Relaxed structures from a DFT study of the gas-phase reaction WF6 + HOSiH2OSiH2OH → W(OSiH2OSiH2OH)F5 + HF; second reactant: a molecular model of a pair of neighbouring silanols, surface modeled: silica

They can include metastable forms and fragments. Learned potentials proposed many of the starting structures.

The products' complex (6 F, 6 H, 3 O, 2 Si and 1 W atoms, singlet), relaxed in ωB97X-D3(BJ):
18
pbc="F F F"
W -0.064 -1.928 1.136
F -1.995 0.484 -1.431
F 1.68 -2.487 1.376
F -0.39 -2.538 2.858
F 0.358 -0.277 1.923
F -0.544 -3.568 0.466
F -1.82 -1.365 1.062
O 0.335 -1.251 -0.498
H -0.837 1.381 1.369
Si 1.027 -0.256 -1.662
H 0.21 -0.347 -2.879
H 2.399 -0.77 -1.842
O 1.107 1.236 -1.039
Si 0.327 2.44 -0.254
H -0.191 3.411 -1.234
H 1.271 3.028 0.719
O -1.008 1.854 0.544
H -1.865 0.953 -0.614
